Relaxed structures: Fm-3m Na2Se(111) on R-3m KPrS2(0001)

3 cells of Na2Se(111) on 4 of KPrS2(0001), with [11-2] along [2-1-10]; the film is strained by +2.0% and +2.0% in the plane and −1.1% along its normal. The learned potential PET-MAD placed the film on the substrate, for up to three pairs of terminations. DFT then relaxed up to 6 Å on each side of the interface, with the rest of the substrate held and the rest of the film rigid, and the same atoms of each slab alone.

The interface (12 K, 30 Na, 12 Pr, 24 S and 15 Se atoms), relaxed in r2SCAN+rVV10:
93
Lattice="4.2073 7.2872 0 -8.4145 0 0 0 0 53.76" pbc="T T F"
K -2.107 3.674 6.917
K 2.101 3.674 6.917
S -4.21 2.463 8.681
S -0.003 2.463 8.681
S -2.106 6.048 8.746
S 2.102 6.048 8.746
Pr -6.314 1.196 10.24
Pr -2.107 1.196 10.24
Pr -4.213 4.875 10.323
Pr -0.006 4.875 10.323
S -4.209 0.03 11.852
S -0.002 0.03 11.852
S -6.313 3.614 11.857
S -2.105 3.614 11.857
K -4.207 2.429 13.923
K 0 2.429 13.923
K -2.104 6.073 13.923
K 2.104 6.073 13.923
S -6.311 1.214 16.025
S -2.104 1.214 16.025
S -4.207 4.858 16.025
S 0 4.858 16.025
Pr -4.207 0 17.573
Pr 0 0 17.573
Pr -2.104 3.644 17.573
Pr 2.104 3.644 17.573
S -4.207 2.429 19.12
S 0 2.429 19.12
S -2.104 6.073 19.12
S 2.104 6.073 19.12
K -6.311 1.214 21.222
K -2.104 1.214 21.222
K -4.207 4.858 21.222
K 0 4.858 21.222
S -4.197 0.013 23.305
S 0.006 0.025 23.322
S -6.312 3.621 23.34
S -2.091 3.618 23.335
Pr -2.088 6.069 24.849
Pr -4.198 2.424 24.885
Pr 0.008 2.437 24.925
Pr 2.11 6.069 24.857
S -4.182 4.881 26.362
S 0.015 4.902 26.428
S -6.308 1.175 26.457
S -2.1 1.18 26.463
Na 4.162 7.217 28.117
Na -4.249 0.041 28.154
K -6.032 3.634 28.563
K -2.148 3.666 28.575
Se -4.218 1.516 30.581
Se -4.217 5.866 30.589
Se 0.212 3.696 30.785
Na -7.084 1.007 31.317
Na 1.344 6.384 31.328
Na -2.464 3.691 31.619
Na -5.574 3.694 31.849
Na -4.125 1.194 33.492
Na -4.12 6.188 33.495
Na 0.047 3.691 33.597
Se -6.939 1.262 34.456
Se -2.732 3.691 34.456
Se 1.475 6.12 34.456
Na -1.329 1.261 35.4
Na -5.536 3.69 35.4
Na -1.329 6.119 35.4
Na -6.937 1.26 37.358
Na -2.73 3.689 37.358
Na 1.477 6.118 37.358
Se -1.329 1.262 38.303
Se -5.537 3.691 38.303
Se -1.329 6.12 38.303
Na -4.134 1.261 39.248
Na 0.073 3.69 39.248
Na -4.134 6.119 39.248
Na -1.328 1.26 41.205
Na -5.535 3.689 41.205
Na -1.328 6.118 41.205
Se -4.134 1.262 42.15
Se 0.073 3.691 42.15
Se -4.134 6.12 42.15
Na -6.945 1.258 43.096
Na -2.737 3.687 43.096
Na 1.47 6.116 43.096
Na -4.124 1.266 45.033
Na 0.083 3.695 45.033
Na -4.124 6.124 45.033
Se -6.935 1.261 46.031
Se -2.728 3.69 46.031
Se 1.48 6.119 46.031
Na -1.327 1.262 46.85
Na -5.534 3.691 46.85
Na -1.327 6.12 46.85

The strained slab of Fm-3m Na2Se(111) alone (30 Na and 15 Se atoms), relaxed in r2SCAN+rVV10:
45
Lattice="4.2073 7.2872 0 -8.4145 0 0 0 0 30.24" pbc="T T F"
Na -1.323 1.264 6.581
Na -5.545 3.694 6.581
Na -1.324 6.123 6.588
Se -4.128 1.264 7.393
Se 0.076 3.691 7.396
Se -4.13 6.121 7.396
Na -6.936 1.264 8.382
Na -2.734 3.692 8.376
Na 1.482 6.12 8.379
Na -4.129 1.259 10.319
Na 0.077 3.692 10.319
Na -4.132 6.116 10.321
Se -6.931 1.26 11.265
Se -2.724 3.689 11.265
Se 1.484 6.118 11.265
Na -1.321 1.259 12.21
Na -5.528 3.688 12.21
Na -1.321 6.117 12.21
Na -6.929 1.258 14.167
Na -2.722 3.688 14.167
Na 1.486 6.117 14.167
Se -1.321 1.26 15.112
Se -5.528 3.689 15.112
Se -1.321 6.118 15.112
Na -4.125 1.259 16.057
Na 0.082 3.688 16.057
Na -4.125 6.117 16.057
Na -1.319 1.258 18.015
Na -5.526 3.688 18.015
Na -1.319 6.117 18.015
Se -4.126 1.26 18.959
Se 0.081 3.689 18.959
Se -4.126 6.118 18.959
Na -6.936 1.256 19.905
Na -2.729 3.685 19.905
Na 1.478 6.114 19.905
Na -4.116 1.264 21.842
Na 0.092 3.693 21.842
Na -4.116 6.122 21.842
Se -6.927 1.259 22.84
Se -2.719 3.688 22.84
Se 1.488 6.117 22.84
Na -1.319 1.261 23.659
Na -5.526 3.69 23.659
Na -1.319 6.119 23.659
